Relaxed structures from a DFT study of interstitial vanadium inside the layer in free-standing monolayer 2H-WS2

They can include metastable forms and reference structures, such as a clean host or a free molecule. Learned potentials proposed many of the starting structures, and made any amorphous part.

A slab (S72VW36, charge +2, net moment 1 μB), relaxed in HSE06:
109
Lattice="18.9535 0 0 -9.4768 16.4142 0 0 0 19" pbc="T T F"
S 0.001 2.169 7.768
S -7.598 15.325 7.758
S 7.602 15.326 7.761
S 3.183 1.837 7.984
S 6.336 1.832 7.98
S 9.477 1.827 7.986
S 12.619 1.832 7.98
S 15.771 1.838 7.983
S -1.607 4.622 7.982
S 1.609 4.621 7.982
S 4.756 4.57 7.981
S 7.904 4.562 7.987
S 11.051 4.562 7.987
S 14.199 4.57 7.981
S -3.164 7.312 7.984
S 0.001 7.317 7.982
S 3.166 7.312 7.984
S 6.322 7.292 7.987
S 9.477 7.288 7.987
S 12.633 7.293 7.987
S -4.726 10.017 7.984
S -1.575 10.033 7.987
S 1.577 10.033 7.987
S 4.728 10.017 7.985
S 7.897 10.01 7.982
S 11.058 10.01 7.981
S -6.278 12.71 7.982
S 6.28 12.71 7.983
S 9.478 12.738 7.987
S -3.14 12.755 7.981
S 0.001 12.762 7.987
S 3.142 12.755 7.981
S -4.672 15.496 7.981
S -1.561 15.498 7.983
S 1.563 15.498 7.983
S 4.674 15.496 7.982
W -9.474 16.412 8.383
W 6.349 0.006 9.541
W 9.478 0.003 9.547
W 12.606 0.006 9.541
W 4.755 2.744 9.538
W 7.904 2.74 9.547
W 11.051 2.74 9.547
W 14.2 2.744 9.538
W -1.592 2.785 9.526
W 1.594 2.785 9.527
W 0.001 5.501 9.54
W 3.181 5.495 9.543
W 6.327 5.473 9.548
W 9.478 5.47 9.55
W 12.628 5.473 9.547
W 15.774 5.495 9.542
W -1.58 8.215 9.548
W 1.581 8.215 9.548
W 4.742 8.205 9.549
W 7.9 8.198 9.548
W 11.055 8.198 9.548
W 14.213 8.205 9.548
W -3.152 10.938 9.548
W 3.154 10.938 9.548
W 6.31 10.912 9.543
W 9.478 10.923 9.54
W 12.646 10.912 9.543
W -7.859 13.645 9.527
W 7.861 13.645 9.528
W -4.712 13.663 9.539
W -1.572 13.675 9.547
W 1.574 13.675 9.547
W 4.714 13.663 9.539
W -6.274 16.398 9.526
W 6.275 16.399 9.525
W 0.001 10.942 9.55
V -9.473 16.409 10.617
S 3.168 1.828 11.074
S 6.327 1.83 11.105
S 9.478 1.827 11.109
S 12.628 1.83 11.105
S 15.787 1.828 11.074
S -1.603 4.601 11.09
S 1.605 4.601 11.091
S 4.75 4.562 11.106
S 7.902 4.56 11.111
S 11.053 4.56 11.11
S 14.205 4.562 11.105
S -3.163 7.306 11.11
S 0.001 7.308 11.11
S 3.164 7.306 11.11
S 6.322 7.292 11.111
S 9.478 7.29 11.111
S 12.633 7.292 11.11
S -4.73 10.021 11.11
S -1.577 10.032 11.112
S 1.578 10.032 11.112
S 4.732 10.021 11.11
S 7.9 10.018 11.107
S 11.055 10.018 11.107
S -6.292 12.723 11.09
S 6.294 12.724 11.091
S -3.147 12.76 11.11
S 0.001 12.764 11.111
S 3.149 12.76 11.11
S 9.478 12.756 11.075
S -4.69 15.502 11.089
S -1.567 15.5 11.109
S 1.569 15.501 11.109
S 4.693 15.503 11.089
S 0 2.111 11.234
S -7.644 15.354 11.242
S 7.648 15.356 11.24

A slab (S72VW36, charge +2, net moment 1 μB), relaxed in HSE06:
109
Lattice="18.9535 0 0 -9.4768 16.4142 0 0 0 19" pbc="T T F"
S 0.002 2.171 7.76
S -7.598 15.329 7.762
S 7.6 15.329 7.763
S 3.183 1.837 7.985
S 6.336 1.832 7.981
S 9.477 1.828 7.987
S 12.618 1.833 7.981
S 15.771 1.838 7.984
S -1.608 4.622 7.981
S 1.609 4.621 7.981
S 4.756 4.57 7.98
S 7.904 4.563 7.987
S 11.051 4.563 7.987
S 14.199 4.571 7.981
S -3.164 7.313 7.984
S 0 7.317 7.981
S 3.165 7.313 7.984
S 6.322 7.293 7.986
S 9.477 7.288 7.987
S 12.633 7.293 7.987
S -4.726 10.018 7.985
S -1.575 10.034 7.988
S 1.576 10.034 7.987
S 4.727 10.018 7.984
S 7.897 10.011 7.981
S 11.058 10.011 7.981
S -6.278 12.711 7.982
S 6.279 12.711 7.982
S 9.477 12.738 7.985
S -3.14 12.756 7.982
S 0 12.763 7.988
S 3.14 12.756 7.981
S -4.671 15.496 7.982
S -1.561 15.499 7.985
S 1.562 15.499 7.984
S 4.672 15.496 7.982
W 0.001 0.002 8.382
W 6.349 0.007 9.543
W 9.477 0.004 9.549
W 12.606 0.007 9.542
W 4.755 2.745 9.538
W 7.904 2.741 9.548
W 11.051 2.741 9.548
W 14.2 2.745 9.538
W -1.589 2.784 9.525
W 1.59 2.784 9.526
W 0.001 5.501 9.539
W 3.181 5.495 9.542
W 6.326 5.474 9.547
W 12.628 5.474 9.548
W 15.774 5.495 9.542
W -1.58 8.215 9.548
W 1.581 8.215 9.548
W 4.742 8.205 9.548
W 7.899 8.199 9.548
W 11.055 8.199 9.548
W 14.213 8.205 9.549
W -3.152 10.939 9.549
W 3.153 10.938 9.548
W 6.309 10.913 9.542
W 9.477 10.924 9.539
W 12.646 10.913 9.543
W -7.861 13.645 9.527
W 7.862 13.644 9.527
W -4.712 13.664 9.54
W -1.572 13.676 9.549
W 1.573 13.676 9.549
W 4.713 13.664 9.539
W -6.272 16.399 9.527
W 6.272 16.4 9.526
W 9.477 5.471 9.55
W 0.001 10.943 9.551
V 0.002 0.001 10.617
S 3.167 1.829 11.074
S 6.327 1.831 11.106
S 9.477 1.828 11.111
S 12.628 1.831 11.106
S 15.788 1.829 11.073
S -1.603 4.601 11.089
S 1.604 4.601 11.089
S 4.75 4.563 11.105
S 7.901 4.562 11.111
S 11.053 4.562 11.111
S 14.205 4.563 11.106
S -3.163 7.306 11.11
S 0.001 7.307 11.11
S 3.164 7.306 11.109
S 6.322 7.293 11.11
S 9.477 7.291 11.111
S 12.633 7.293 11.111
S -4.731 10.021 11.11
S -1.577 10.032 11.112
S 1.578 10.032 11.112
S 4.732 10.021 11.11
S 7.9 10.019 11.106
S 11.055 10.02 11.106
S -6.294 12.725 11.091
S 6.294 12.725 11.09
S -3.148 12.761 11.111
S 0.001 12.765 11.112
S 3.149 12.761 11.11
S 9.477 12.757 11.074
S -4.69 15.503 11.091
S -1.567 15.501 11.11
S 1.569 15.501 11.11
S 4.692 15.503 11.09
S 0 2.115 11.238
S -7.646 15.356 11.24
S 7.648 15.358 11.238

A slab (S72VW36, charge +1, net moment 2 μB), relaxed in HSE06:
109
Lattice="18.9535 0 0 -9.4768 16.4142 0 0 0 19" pbc="T T F"
S 0 2.147 7.726
S -7.62 15.336 7.718
S 7.622 15.336 7.718
S 3.178 1.834 7.974
S 6.331 1.829 7.966
S 9.477 1.825 7.972
S 12.623 1.829 7.966
S 15.777 1.835 7.973
S -1.601 4.601 7.972
S 1.602 4.601 7.972
S 4.75 4.568 7.968
S 7.902 4.561 7.972
S 11.053 4.561 7.972
S 14.204 4.568 7.968
S -3.162 7.307 7.971
S 0.001 7.309 7.97
S 3.163 7.307 7.971
S 6.32 7.293 7.973
S 9.477 7.29 7.973
S 12.634 7.293 7.973
S -4.729 10.021 7.971
S -1.576 10.032 7.974
S 1.577 10.032 7.974
S 4.73 10.021 7.972
S 7.897 10.015 7.968
S 11.058 10.015 7.968
S -6.294 12.726 7.973
S 6.295 12.726 7.973
S 9.477 12.743 7.977
S -3.147 12.759 7.968
S 0.001 12.763 7.973
S 3.148 12.759 7.969
S -4.694 15.5 7.971
S -1.567 15.498 7.97
S 1.568 15.498 7.97
S 4.695 15.5 7.972
W 0.001 0 8.422
W 6.34 0.004 9.527
W 9.477 0.001 9.531
W 12.615 0.004 9.527
W 4.752 2.742 9.524
W 7.902 2.739 9.531
W 11.052 2.739 9.531
W 14.202 2.742 9.524
W -1.589 2.765 9.518
W 1.589 2.764 9.518
W 0 5.491 9.528
W 3.174 5.488 9.529
W 6.324 5.472 9.532
W 9.477 5.47 9.534
W 12.63 5.472 9.532
W 15.78 5.488 9.529
W -4.739 8.206 9.533
W -1.579 8.212 9.534
W 1.58 8.212 9.534
W 4.74 8.206 9.533
W 7.899 8.2 9.533
W 11.056 8.2 9.533
W -3.154 10.94 9.533
W 0.001 10.942 9.535
W 3.155 10.94 9.533
W 6.312 10.92 9.529
W 9.477 10.926 9.527
W 12.643 10.92 9.529
W -7.875 13.658 9.519
W -4.721 13.668 9.527
W -1.575 13.675 9.532
W 1.576 13.675 9.532
W 4.723 13.668 9.527
W 7.877 13.658 9.519
W -6.294 16.405 9.517
W 6.295 16.405 9.516
V -9.475 16.409 10.659
S 3.166 1.827 11.062
S 6.324 1.828 11.089
S 9.477 1.825 11.091
S 12.63 1.828 11.089
S 15.788 1.827 11.062
S -1.599 4.586 11.078
S 1.6 4.586 11.078
S 4.747 4.561 11.09
S 7.9 4.559 11.093
S 11.054 4.559 11.093
S 14.208 4.561 11.09
S -3.161 7.302 11.093
S 0.001 7.303 11.094
S 3.162 7.302 11.093
S 6.32 7.293 11.093
S 9.477 7.291 11.094
S 12.634 7.293 11.093
S -4.732 10.024 11.093
S -1.578 10.032 11.095
S 1.579 10.032 11.095
S 4.734 10.024 11.093
S 7.899 10.021 11.091
S 11.056 10.022 11.091
S -6.303 12.735 11.078
S 6.305 12.735 11.078
S -3.152 12.763 11.094
S 0.001 12.765 11.094
S 3.153 12.763 11.094
S 9.477 12.757 11.064
S -4.707 15.506 11.075
S -1.572 15.501 11.091
S 1.573 15.501 11.091
S 4.708 15.506 11.075
S 0 2.107 11.275
S -7.648 15.357 11.282
S 7.65 15.358 11.282

A slab (S72VW36, charge +1), relaxed in HSE06:
109
Lattice="18.9535 0 0 -9.4768 16.4142 0 0 0 19" pbc="T T F"
S 0.003 2.189 7.814
S -7.579 15.321 7.814
S 7.583 15.321 7.812
S 3.174 1.832 7.977
S 6.335 1.833 7.963
S 9.48 1.83 7.967
S 12.624 1.833 7.963
S 15.786 1.831 7.978
S 4.755 4.57 7.963
S 7.905 4.564 7.967
S 11.054 4.564 7.967
S 14.204 4.569 7.963
S -1.609 4.652 7.962
S 1.615 4.652 7.962
S -3.163 7.321 7.961
S 0.003 7.332 7.958
S 3.169 7.321 7.961
S 6.325 7.294 7.967
S 9.48 7.291 7.967
S 12.634 7.294 7.967
S -4.718 10.014 7.961
S -1.571 10.036 7.963
S 1.577 10.036 7.964
S 4.724 10.014 7.962
S 7.9 10.016 7.963
S 11.06 10.016 7.963
S -6.252 12.694 7.962
S 6.258 12.695 7.963
S -3.125 12.75 7.958
S 0.003 12.761 7.964
S 3.131 12.75 7.959
S 9.479 12.755 7.978
S -4.64 15.487 7.962
S -1.552 15.498 7.962
S 1.558 15.498 7.962
S 4.646 15.486 7.963
W 0.001 0 8.477
W 6.366 0.003 9.523
W 9.48 0.004 9.527
W 12.594 0.004 9.523
W 4.752 2.743 9.519
W 7.905 2.742 9.527
W 11.054 2.742 9.527
W 14.208 2.743 9.52
W -1.573 2.826 9.509
W 1.58 2.825 9.509
W -3.18 5.51 9.523
W 0.003 5.528 9.52
W 3.186 5.51 9.523
W 6.328 5.475 9.527
W 9.48 5.473 9.528
W 12.632 5.474 9.527
W -4.738 8.207 9.527
W -1.577 8.223 9.526
W 1.583 8.223 9.527
W 4.744 8.207 9.527
W 7.902 8.202 9.527
W 11.057 8.202 9.527
W -6.294 10.905 9.523
W -3.144 10.936 9.526
W 0.003 10.944 9.528
W 3.15 10.936 9.527
W 6.3 10.904 9.523
W 9.48 10.933 9.52
W -7.816 13.638 9.509
W 7.822 13.639 9.51
W -4.687 13.652 9.52
W -1.563 13.673 9.527
W 1.569 13.673 9.527
W 4.693 13.652 9.521
W -6.24 16.369 9.509
W 6.246 16.368 9.51
V 0 0 10.554
S 3.16 1.824 11.046
S 15.8 1.824 11.046
S 9.48 12.771 11.046
S 6.328 1.832 11.084
S 9.48 1.83 11.088
S 12.632 1.832 11.084
S -1.604 4.636 11.073
S 1.61 4.636 11.072
S 4.75 4.564 11.084
S 7.904 4.563 11.088
S 11.056 4.563 11.088
S 14.209 4.564 11.084
S -3.162 7.316 11.09
S 0.003 7.325 11.091
S 3.168 7.316 11.09
S 6.325 7.294 11.088
S 9.48 7.293 11.088
S 12.634 7.294 11.088
S -4.721 10.017 11.09
S -1.572 10.035 11.091
S 1.578 10.035 11.091
S 4.727 10.017 11.091
S 7.902 10.023 11.084
S 11.057 10.023 11.084
S -6.264 12.706 11.073
S 6.27 12.706 11.073
S -3.131 12.754 11.091
S 0.003 12.763 11.091
S 3.137 12.753 11.092
S -4.657 15.49 11.072
S -1.557 15.499 11.09
S 1.562 15.499 11.091
S 4.662 15.49 11.073
S 0.003 2.143 11.184
S -7.619 15.345 11.184
S 7.623 15.344 11.188

A slab (S72VW36, charge +1, net moment 4 μB), relaxed in HSE06:
109
Lattice="18.9535 0 0 -9.4768 16.4142 0 0 0 19" pbc="T T F"
S -7.582 15.321 7.746
S 0.001 2.184 7.75
S 7.606 15.334 7.782
S 3.178 1.834 7.968
S 6.333 1.832 7.958
S 9.478 1.828 7.962
S 12.624 1.832 7.959
S 15.781 1.835 7.97
S -1.608 4.622 7.963
S 1.608 4.624 7.96
S 4.754 4.568 7.958
S 7.903 4.563 7.963
S 11.053 4.563 7.963
S 14.202 4.568 7.959
S -3.164 7.313 7.959
S 0 7.318 7.955
S 3.165 7.313 7.957
S 6.323 7.294 7.962
S 9.478 7.29 7.963
S 12.633 7.293 7.964
S -4.725 10.018 7.959
S -1.575 10.033 7.96
S 1.576 10.033 7.959
S 4.727 10.017 7.957
S 7.899 10.016 7.959
S 11.058 10.015 7.959
S -6.278 12.71 7.964
S 6.276 12.71 7.957
S 9.481 12.749 7.97
S -3.139 12.755 7.955
S 0 12.762 7.959
S 3.139 12.755 7.954
S -4.668 15.494 7.961
S -1.561 15.498 7.958
S 1.562 15.499 7.957
S 4.668 15.494 7.957
W 0.024 0.01 8.351
W 6.353 0.005 9.518
W 9.478 0.002 9.522
W 12.603 0.004 9.518
W 4.753 2.743 9.518
W 7.904 2.741 9.523
W 11.052 2.741 9.523
W 14.205 2.744 9.518
W -1.582 2.79 9.512
W 1.59 2.792 9.508
W 0.001 5.508 9.517
W 3.181 5.499 9.517
W 6.326 5.474 9.522
W 9.478 5.472 9.525
W 12.63 5.473 9.524
W 15.774 5.499 9.52
W -4.739 8.206 9.523
W -1.579 8.217 9.521
W 1.58 8.217 9.521
W 4.741 8.206 9.521
W 7.9 8.201 9.523
W 11.055 8.201 9.524
W -3.15 10.938 9.522
W 0.001 10.943 9.522
W 3.152 10.938 9.52
W 6.305 10.912 9.517
W 9.479 10.929 9.518
W 12.649 10.91 9.52
W -7.851 13.65 9.512
W 7.852 13.635 9.507
W -4.706 13.66 9.517
W -1.57 13.674 9.521
W 1.572 13.674 9.52
W 4.708 13.661 9.515
W -6.265 16.393 9.509
W 6.258 16.396 9.508
V 0.03 0.013 10.69
S 3.164 1.826 11.054
S 6.327 1.83 11.081
S 9.478 1.827 11.083
S 12.629 1.829 11.081
S 15.793 1.826 11.054
S -1.604 4.612 11.068
S 1.606 4.611 11.066
S 4.748 4.564 11.081
S 7.901 4.562 11.084
S 11.054 4.561 11.085
S 14.207 4.564 11.082
S -3.162 7.31 11.084
S 0.001 7.313 11.084
S 3.164 7.31 11.083
S 6.321 7.294 11.083
S 9.477 7.292 11.085
S 12.634 7.294 11.084
S -4.727 10.021 11.084
S -1.575 10.033 11.084
S 1.577 10.033 11.083
S 4.729 10.021 11.083
S 7.899 10.022 11.081
S 11.056 10.021 11.083
S -6.285 12.718 11.068
S 6.285 12.72 11.068
S -3.142 12.758 11.084
S 0.001 12.763 11.083
S 3.144 12.758 11.082
S 9.478 12.764 11.054
S -4.68 15.499 11.067
S -1.564 15.499 11.083
S 1.566 15.499 11.083
S 4.681 15.497 11.068
S 0.003 2.153 11.248
S 7.639 15.353 11.199
S -7.608 15.338 11.254

A slab (S72VW36, net moment 1 μB), relaxed in HSE06:
109
Lattice="18.9535 0 0 -9.4768 16.4142 0 0 0 19" pbc="T T F"
S 0.005 2.172 7.719
S -7.593 15.332 7.719
S 7.637 15.352 7.761
S 3.151 1.819 7.997
S 6.318 1.827 7.97
S 9.471 1.824 7.971
S 12.62 1.827 7.964
S 15.776 1.841 7.963
S -1.603 4.613 7.965
S 1.598 4.616 7.964
S 4.741 4.558 7.97
S 7.894 4.557 7.972
S 11.048 4.559 7.967
S 14.203 4.569 7.96
S -3.161 7.313 7.959
S 0.002 7.318 7.961
S 3.163 7.31 7.969
S 6.316 7.29 7.971
S 9.473 7.288 7.967
S 12.632 7.293 7.964
S -4.724 10.02 7.959
S -1.571 10.035 7.965
S 1.581 10.037 7.968
S 4.731 10.024 7.968
S 7.893 10.015 7.964
S 11.058 10.015 7.96
S -6.283 12.719 7.965
S 6.298 12.73 7.971
S 9.483 12.742 7.963
S -3.137 12.756 7.961
S 0.006 12.765 7.968
S 3.151 12.762 7.966
S -4.68 15.49 7.964
S -1.565 15.498 7.969
S 1.57 15.499 7.968
S 4.697 15.503 7.971
W 0.031 0.017 8.441
W 6.339 -0.001 9.528
W 9.479 0 9.53
W 12.616 0.004 9.525
W 15.771 0.004 9.511
W 4.738 2.735 9.529
W 7.894 2.735 9.531
W 11.049 2.739 9.527
W 14.202 2.743 9.516
W -1.593 2.776 9.508
W 1.547 2.797 9.518
W -3.175 5.499 9.518
W 0.002 5.506 9.521
W 3.169 5.49 9.528
W 6.316 5.469 9.531
W 9.473 5.469 9.528
W 12.628 5.473 9.523
W -4.738 8.207 9.521
W -1.579 8.217 9.524
W 1.58 8.219 9.528
W 4.74 8.209 9.53
W 7.897 8.199 9.527
W 11.054 8.199 9.523
W -6.302 10.915 9.518
W -3.15 10.938 9.524
W 0.004 10.945 9.528
W 3.157 10.943 9.529
W 6.311 10.923 9.525
W 9.477 10.928 9.517
W -7.869 13.646 9.508
W -4.708 13.663 9.521
W -1.569 13.672 9.528
W 1.579 13.677 9.529
W 4.724 13.67 9.524
W 7.89 13.655 9.512
W -6.281 16.355 9.518
V 0.054 0.031 10.621
S 3.136 1.81 11.048
S 6.314 1.824 11.089
S 9.475 1.825 11.088
S 12.63 1.83 11.083
S 15.79 1.837 11.055
S -1.604 4.6 11.065
S 1.591 4.605 11.08
S 4.737 4.556 11.09
S 7.896 4.558 11.089
S 11.053 4.561 11.085
S 14.208 4.565 11.078
S -3.162 7.308 11.083
S -0.002 7.313 11.088
S 3.16 7.308 11.089
S 6.318 7.292 11.089
S 9.476 7.291 11.086
S 12.634 7.294 11.081
S -4.729 10.021 11.083
S -1.575 10.033 11.086
S 1.58 10.036 11.09
S 4.735 10.028 11.09
S 7.9 10.023 11.083
S 11.057 10.022 11.078
S -6.295 12.725 11.065
S 6.311 12.743 11.071
S -3.144 12.756 11.088
S 0.005 12.764 11.09
S 3.156 12.765 11.09
S 9.486 12.755 11.055
S -4.693 15.489 11.08
S -1.568 15.497 11.089
S 1.575 15.501 11.09
S 4.715 15.508 11.071
S 7.687 15.38 11.246
S -0.014 2.141 11.281
S -7.63 15.331 11.281

A slab (S72VW36, net moment 3 μB), relaxed in HSE06:
109
Lattice="18.9535 0 0 -9.4768 16.4142 0 0 0 19" pbc="T T F"
S 0.007 2.142 7.713
S -7.617 15.349 7.712
S 7.636 15.351 7.755
S 3.172 1.831 7.95
S 6.328 1.831 7.929
S 9.478 1.827 7.93
S 12.629 1.83 7.93
S 15.787 1.832 7.948
S -1.599 4.593 7.941
S 1.602 4.6 7.937
S 4.75 4.564 7.93
S 7.902 4.562 7.931
S 11.055 4.562 7.93
S 14.207 4.564 7.929
S -3.16 7.306 7.925
S 0 7.307 7.924
S 3.163 7.308 7.926
S 6.322 7.294 7.93
S 9.478 7.292 7.93
S 12.634 7.294 7.93
S -4.729 10.024 7.925
S -1.576 10.032 7.925
S 1.577 10.032 7.925
S 4.73 10.022 7.925
S 7.9 10.022 7.93
S 11.057 10.021 7.929
S -6.298 12.733 7.94
S 6.292 12.726 7.934
S -3.148 12.76 7.924
S 0 12.763 7.925
S 3.147 12.759 7.924
S 9.48 12.756 7.948
S -4.691 15.501 7.937
S -1.566 15.499 7.925
S 1.567 15.499 7.925
S 4.691 15.5 7.934
W 0.02 0.01 8.468
W 6.346 0.003 9.487
W 9.478 0 9.487
W 12.609 0.001 9.487
W 4.751 2.743 9.492
W 7.903 2.74 9.49
W 11.053 2.74 9.489
W 14.207 2.743 9.491
W -1.579 2.766 9.498
W 1.588 2.776 9.494
W 0.001 5.497 9.49
W 3.176 5.494 9.487
W 6.324 5.474 9.49
W 9.478 5.472 9.49
W 12.632 5.473 9.489
W 15.78 5.492 9.487
W -4.737 8.208 9.487
W -1.578 8.214 9.486
W 1.579 8.214 9.486
W 4.739 8.207 9.487
W 7.9 8.202 9.489
W 11.056 8.203 9.489
W -3.152 10.94 9.486
W 0 10.943 9.486
W 3.152 10.938 9.486
W 6.306 10.919 9.487
W 9.48 10.932 9.49
W 12.647 10.919 9.487
W 7.868 13.638 9.492
W -7.87 13.664 9.497
W -4.715 13.666 9.489
W -1.573 13.674 9.486
W 1.573 13.674 9.486
W 4.716 13.665 9.488
W -6.278 16.401 9.494
W 6.268 16.409 9.492
V 0.029 0.016 10.798
S 3.167 1.828 11.036
S 6.328 1.828 11.05
S 9.478 1.825 11.048
S 12.629 1.828 11.048
S 15.788 1.827 11.036
S -1.602 4.601 11.041
S 1.605 4.604 11.041
S 4.748 4.566 11.05
S 7.902 4.562 11.049
S 11.055 4.561 11.049
S 14.209 4.566 11.05
S -3.16 7.308 11.048
S 3.162 7.308 11.048
S 6.32 7.295 11.048
S 9.478 7.293 11.049
S 12.636 7.295 11.047
S -4.728 10.023 11.047
S -1.576 10.033 11.046
S 1.577 10.032 11.047
S 4.729 10.022 11.048
S 7.898 10.023 11.048
S 11.059 10.022 11.05
S -6.293 12.726 11.04
S 6.29 12.724 11.043
S -3.145 12.759 11.05
S 0 12.763 11.047
S 3.146 12.758 11.049
S 9.477 12.76 11.035
S -4.686 15.501 11.041
S -1.566 15.498 11.048
S 1.567 15.498 11.048
S 4.688 15.499 11.043
S 0.001 7.31 11.05
S 7.624 15.345 11.224
S 0.005 2.172 11.288
S -7.592 15.332 11.288

A slab (S72VW36, charge -1), relaxed in r2SCAN+rVV10:
109
Lattice="19.0199 0 0 -9.5099 16.4717 0 0 0 19" pbc="T T F"
S -0.002 2.173 7.737
S -7.628 15.382 7.736
S 7.63 15.386 7.738
S 3.172 1.831 7.979
S 6.347 1.832 7.969
S 9.509 1.83 7.974
S 12.672 1.832 7.97
S 15.844 1.832 7.979
S -1.607 4.636 7.967
S 1.606 4.636 7.967
S 4.76 4.58 7.97
S 7.926 4.576 7.975
S 11.092 4.576 7.975
S 14.259 4.58 7.97
S -3.172 7.337 7.97
S 0 7.345 7.967
S 3.172 7.338 7.971
S 6.34 7.319 7.975
S 9.509 7.317 7.975
S 12.678 7.319 7.975
S -4.741 10.054 7.97
S -1.58 10.068 7.971
S 1.58 10.068 7.972
S 4.741 10.055 7.971
S 7.923 10.057 7.97
S 11.096 10.057 7.97
S -6.298 12.761 7.967
S -3.148 12.797 7.966
S 0 12.805 7.971
S 3.148 12.798 7.967
S 6.298 12.762 7.968
S 9.509 12.804 7.979
S -4.692 15.543 7.966
S -1.569 15.549 7.969
S 1.569 15.549 7.97
S 4.693 15.544 7.968
W 0.003 0 8.42
W 4.757 2.745 9.527
W 7.926 2.745 9.536
W 11.092 2.746 9.536
W 14.261 2.746 9.528
W -1.576 2.798 9.515
W 1.572 2.798 9.514
W -3.181 5.516 9.532
W 0 5.527 9.53
W 3.18 5.515 9.532
W 6.341 5.49 9.536
W 9.509 5.489 9.538
W 12.677 5.49 9.536
W -4.754 8.236 9.537
W -1.584 8.246 9.537
W 1.584 8.247 9.537
W 4.753 8.236 9.538
W 7.925 8.232 9.536
W 11.094 8.232 9.536
W -6.323 10.957 9.532
W -3.16 10.975 9.536
W 0 10.98 9.538
W 3.16 10.976 9.537
W 6.323 10.958 9.533
W 9.51 10.976 9.528
W -7.874 13.707 9.514
W -4.723 13.707 9.528
W -1.576 13.719 9.536
W 1.576 13.719 9.537
W 4.723 13.707 9.53
W 7.875 13.708 9.515
W -6.3 16.433 9.513
W 6.3 16.436 9.515
W -3.142 16.467 9.531
W 0 16.469 9.537
W 3.142 16.467 9.532
V 0.003 0 10.557
S 3.157 1.821 11.056
S 6.338 1.83 11.094
S 9.509 1.83 11.099
S 12.68 1.831 11.095
S 15.86 1.823 11.057
S -1.602 4.616 11.084
S 1.601 4.615 11.084
S 4.755 4.572 11.095
S 7.925 4.574 11.099
S 11.094 4.574 11.099
S 14.263 4.573 11.095
S -3.172 7.332 11.102
S 0 7.337 11.103
S 3.171 7.332 11.102
S 6.341 7.319 11.1
S 9.51 7.319 11.099
S 12.678 7.319 11.099
S -4.745 10.058 11.101
S -1.582 10.067 11.104
S 1.581 10.067 11.104
S 4.745 10.058 11.102
S 7.927 10.065 11.095
S 11.093 10.065 11.095
S -6.312 12.775 11.083
S -3.155 12.802 11.102
S 0 12.806 11.104
S 3.155 12.802 11.103
S 6.313 12.776 11.084
S 9.51 12.823 11.057
S -4.712 15.549 11.083
S 4.712 15.55 11.084
S -1.574 15.55 11.101
S 1.574 15.551 11.101
S -0.001 2.114 11.264
S -7.678 15.412 11.264
S 7.681 15.415 11.264

A slab (S72VW36, charge -1, net moment 2 μB), relaxed in r2SCAN+rVV10:
109
Lattice="19.0199 0 0 -9.5099 16.4717 0 0 0 19" pbc="T T F"
S -0.01 2.174 7.746
S -7.627 15.374 7.741
S 7.648 15.397 7.716
S 3.159 1.822 7.987
S 6.341 1.83 7.964
S 9.507 1.829 7.967
S 12.669 1.834 7.962
S 15.838 1.842 7.968
S -1.611 4.641 7.961
S 1.603 4.636 7.955
S 4.757 4.572 7.964
S 7.923 4.572 7.968
S 11.09 4.574 7.968
S 14.256 4.581 7.965
S -3.172 7.34 7.96
S 0.002 7.346 7.958
S 3.174 7.337 7.961
S 6.34 7.314 7.966
S 9.509 7.313 7.967
S 12.678 7.317 7.967
S -4.738 10.052 7.96
S -1.576 10.07 7.962
S 1.586 10.071 7.961
S 4.747 10.058 7.96
S 7.924 10.05 7.961
S 11.098 10.051 7.964
S -6.296 12.754 7.962
S -3.146 12.798 7.958
S 0.007 12.807 7.962
S 3.161 12.805 7.957
S 6.318 12.77 7.962
S 9.516 12.79 7.965
S -4.692 15.539 7.957
S -1.567 15.549 7.962
S 1.576 15.551 7.961
S 4.711 15.556 7.964
W 0.013 0.002 8.374
W 12.658 0.001 9.524
W 4.752 2.741 9.525
W 7.923 2.742 9.53
W 11.09 2.745 9.529
W 14.255 2.747 9.523
W -1.608 2.811 9.515
W 1.561 2.817 9.515
W -3.184 5.523 9.525
W 0.002 5.528 9.522
W 3.179 5.514 9.524
W 6.338 5.487 9.529
W 9.507 5.486 9.531
W 12.675 5.49 9.529
W -4.753 8.235 9.529
W -1.583 8.248 9.527
W 1.587 8.249 9.527
W 4.756 8.237 9.527
W 7.924 8.227 9.528
W 11.094 8.228 9.529
W -6.318 10.95 9.524
W -3.157 10.974 9.527
W 0.006 10.983 9.528
W 3.167 10.98 9.526
W 6.331 10.958 9.523
W 9.509 10.968 9.522
W -7.883 13.672 9.514
W -4.72 13.707 9.523
W -1.571 13.718 9.527
W 1.585 13.721 9.527
W 4.738 13.715 9.521
W 7.906 13.708 9.511
W -6.291 16.412 9.516
W -3.144 16.465 9.525
W 0.003 16.469 9.528
W 6.319 16.458 9.512
V 0.018 0.006 10.641
S 3.145 1.815 11.05
S 6.335 1.828 11.09
S 9.507 1.828 11.092
S 12.676 1.831 11.09
S 15.852 1.833 11.064
S -1.607 4.628 11.08
S 1.601 4.624 11.084
S 4.752 4.569 11.089
S 7.922 4.572 11.092
S 11.091 4.574 11.093
S 14.261 4.577 11.088
S -3.171 7.337 11.094
S 0.002 7.341 11.093
S 3.173 7.334 11.091
S 6.339 7.316 11.091
S 9.508 7.315 11.092
S 12.679 7.318 11.092
S -4.74 10.055 11.094
S -1.576 10.069 11.094
S 1.588 10.071 11.093
S 4.75 10.061 11.091
S 7.925 10.058 11.088
S 11.095 10.058 11.088
S -6.306 12.763 11.078
S -3.15 12.8 11.094
S 0.008 12.808 11.094
S 3.167 12.807 11.092
S 6.329 12.78 11.072
S 9.514 12.807 11.065
S -4.704 15.543 11.085
S -1.571 15.549 11.092
S 1.581 15.551 11.092
S 4.726 15.558 11.073
S -0.01 2.139 11.258
S -7.659 15.391 11.265
S 7.682 15.413 11.284
